Relaxed surfaces of YFO (Pbca)

Miller indices refer to the conventional cell with roughly a = 11.0 Å, b = 5.6 Å, c = 5.4 Å. A slab's termination, or an adsorbate's site, needn't be the most stable one. Unless it was free, the lattice is the bulk crystal's, which may come from another functional.

A (100) slab (8 F, 8 O and 8 Y atoms), relaxed in r2SCAN:
24
Lattice="5.4735 0 0 0 5.5245 0 0 0 25.6061" pbc="T T F"
F 5.13 1.059 7.727
F 2.393 1.703 7.727
Y 1.283 0.237 9.013
Y 4.019 2.526 9.013
O 5.408 4.11 9.824
O 2.671 4.177 9.824
O 2.688 1.37 10.356
O 5.425 1.393 10.356
Y 1.329 2.934 11.169
Y 4.066 5.352 11.169
F 3.316 3.51 12.437
F 0.579 4.776 12.437
F 3.316 0.748 13.169
F 0.579 2.014 13.169
Y 1.329 0.172 14.437
Y 4.066 2.59 14.437
O 2.688 4.132 15.25
O 5.425 4.155 15.25
O 5.408 1.348 15.782
O 2.671 1.415 15.782
Y 1.283 2.999 16.593
Y 4.019 5.288 16.593
F 5.13 3.821 17.879
F 2.393 4.465 17.879

A (211) slab (32 F, 32 O and 32 Y atoms), relaxed in r2SCAN:
96
Lattice="7.7769 0 0 -0.0721 13.4154 0 0 0 27.3629" pbc="T T F"
F 3.907 1.36 8.048
F 4.718 8.853 7.955
O 2.766 11.716 8.046
O 6.833 4.976 8.142
O 2.911 5.149 8.203
F 1.58 8.074 8.15
O 6.638 11.938 8.171
F 0.804 1.501 8.618
Y 4.606 12.702 8.736
Y 0.918 6.009 8.759
Y 0.885 12.535 8.834
Y 4.923 5.9 8.855
Y 2.856 3.09 9.043
F 6.728 7.492 9.047
Y 6.529 9.817 9.022
Y 2.887 9.706 9.055
Y 6.876 3.057 9.216
O 4.833 3.836 9.639
O 0.836 10.495 9.607
O 0.977 4.033 9.829
O 4.741 10.823 9.847
F 5.947 0.878 9.897
F 3.575 7.369 10.001
F 2.729 13.303 10.234
F 0.882 6.717 10.906
F 5.585 5.898 11.146
F 0.084 12.654 11.07
O 2.932 2.68 11.227
O 6.668 9.421 11.197
O 2.802 9.639 11.336
O 6.806 2.965 11.419
Y 4.769 3.772 11.905
Y 0.791 10.446 11.851
Y 1.062 3.686 12.024
Y 4.808 10.367 12.018
F 2.882 5.233 12.147
F 4.772 12.679 12.12
Y 6.688 0.837 12.189
Y 2.784 7.545 12.18
Y 2.968 0.742 12.33
Y 6.823 7.467 12.294
O 0.938 1.576 12.775
O 4.804 8.258 12.822
O 4.831 1.834 12.984
O 0.918 8.515 12.966
F 2.031 12.001 13.028
F 7.546 5.262 13.094
F 6.731 11.073 13.324
F 4.826 4.596 14.039
F 1.75 3.668 14.334
F 4.012 10.407 14.269
O 6.798 0.42 14.379
O 2.862 7.155 14.397
O 6.753 7.412 14.541
O 2.915 0.678 14.588
Y 0.885 1.512 15.033
Y 4.735 8.202 15.069
Y 4.941 1.417 15.174
F 6.786 2.99 15.243
Y 0.996 8.124 15.183
F 0.898 10.437 15.216
Y 6.749 5.302 15.345
Y 2.718 11.983 15.339
Y 2.99 5.224 15.512
Y 6.788 11.897 15.457
O 4.752 12.705 15.943
O 0.978 6.03 16.027
O 0.848 12.99 16.136
O 4.889 6.249 16.166
F 5.972 9.771 16.216
F 3.696 3.015 16.293
F 2.898 8.953 16.457
F 1.051 2.367 17.129
F 0.205 8.301 17.362
F 5.682 1.376 17.466
O 6.816 4.846 17.516
O 2.803 11.636 17.534
O 6.724 11.834 17.724
O 2.945 5.174 17.756
Y 4.681 12.612 18.147
Y 5.028 5.852 18.34
Y 0.893 5.964 18.308
F 4.829 8.177 18.316
Y 0.924 12.58 18.32
Y 2.895 3.134 18.529
Y 6.634 9.77 18.508
Y 6.951 2.967 18.627
Y 2.863 9.66 18.604
F 3.048 0.753 18.745
O 4.919 3.731 19.192
F 2.201 7.595 19.213
O 0.869 10.52 19.16
O 4.724 10.693 19.221
F 7.723 0.893 19.315
O 1.015 3.953 19.317
F 6.839 6.816 19.408

A (111) slab (24 F, 24 O and 24 Y atoms), relaxed in r2SCAN:
72
Lattice="7.7769 0 0 3.8524 11.6024 0 0 0 26.5072" pbc="T T F"
F 4.111 9.361 7.582
F 8.489 9.575 8.079
Y 6.85 11.253 8.545
O 0.969 0.441 8.588
O 4.947 0.614 8.633
O 6.748 6.72 8.616
Y 10.669 11.041 8.558
O 2.87 6.589 8.651
Y 4.762 7.66 8.943
Y 8.73 7.547 9.093
F 4.809 3.67 9.552
F 1.638 3.243 9.689
F 6.085 9.435 9.679
F 10.629 9.105 9.934
Y 6.659 5.017 10.124
Y 2.974 4.962 10.194
O 2.973 0.342 10.53
O 8.699 5.882 10.491
O 6.848 0.18 10.557
O 4.864 6.216 10.564
Y 0.962 1.351 10.716
Y 4.965 1.373 10.759
F 6.904 2.836 10.806
F 8.154 8.447 11.157
F 3.46 2.918 11.695
F 4.773 8.675 12.032
Y 6.718 10.153 11.992
Y 10.733 10.185 12.116
O 6.766 5.342 12.306
O 2.907 5.589 12.347
O 8.7 11.13 12.261
O 4.868 11.359 12.347
Y 8.665 6.538 12.636
Y 4.91 6.502 12.783
F 0.917 2.507 12.922
F 5.604 1.993 13.201
F 9.95 8.306 13.306
F 6.86 7.793 13.585
Y 2.867 3.797 13.724
Y 6.888 3.761 13.871
O 4.87 4.71 14.161
O 8.788 4.957 14.201
O 6.762 10.543 14.161
O 10.706 10.772 14.247
Y 4.82 0.114 14.391
Y 1.059 0.147 14.515
F 3.004 1.624 14.475
F 4.317 7.382 14.812
F 7.4 1.852 15.35
F 8.65 7.464 15.701
Y 10.589 8.927 15.748
Y 6.815 8.949 15.792
O 2.912 4.084 15.943
O 6.855 4.418 16.016
O 4.804 9.957 15.977
O 8.705 10.119 15.951
Y 4.803 5.338 16.314
Y 8.895 5.282 16.384
F 4.924 1.195 16.573
F 1.692 0.865 16.828
F 6.139 7.057 16.818
F 2.968 6.629 16.956
Y 6.824 2.753 17.415
Y 3.014 2.639 17.564
O 8.806 3.579 17.892
O 4.907 3.711 17.856
O 10.607 9.685 17.874
O 6.808 9.858 17.919
Y 8.737 10.861 17.949
Y 4.779 10.649 17.963
F 7.065 0.724 18.428
F 3.666 0.939 18.925
